Relaxed surfaces of YHf2B6 (P6/mmm)

Miller indices refer to the conventional cell with roughly a = 3.2 Å, c = 10.8 Å. A slab's termination, or an adsorbate's site, needn't be the most stable one. Unless it was free, the lattice is the bulk crystal's, which may come from another functional.

A (0001) slab with H added as an adsorbate (B24HHf8Y4), relaxed in r2SCAN with the first 26 atoms held:
37
Lattice="3.1768 5.5024 0 -3.1768 5.5024 0 0 0 26.1608" pbc="T T F"
Y 0 0 6.551
Y 0 5.502 6.551
B 0 1.847 8.398
B 0 3.655 8.398
B -1.588 4.554 8.377
B 1.588 4.554 8.377
B -1.588 6.45 8.377
B 1.588 6.45 8.377
B 0 7.35 8.398
B 0 9.158 8.398
Hf 0 0 10.084
Hf -1.588 2.751 10.112
Hf 1.588 2.751 10.112
Hf 0 5.502 10.084
B 0 1.833 11.833
B 0 3.67 11.833
B -1.588 4.584 11.828
B 1.588 4.584 11.828
B -1.588 6.421 11.828
B 1.588 6.421 11.828
B 0 7.335 11.833
B 0 9.172 11.833
Hf 0 0 13.549
Hf 0 5.502 13.549
Hf -1.588 2.751 13.577
Hf 1.588 2.751 13.577
B 0 1.806 15.3
B 0 3.696 15.3
B -1.586 4.599 15.261
B 1.586 4.599 15.261
B -1.591 6.406 15.262
B 1.591 6.406 15.262
B 0 7.301 15.268
B 0 9.206 15.267
Y -1.525 8.254 17.101
Y 1.525 8.254 17.101
H 0 8.26 18.733
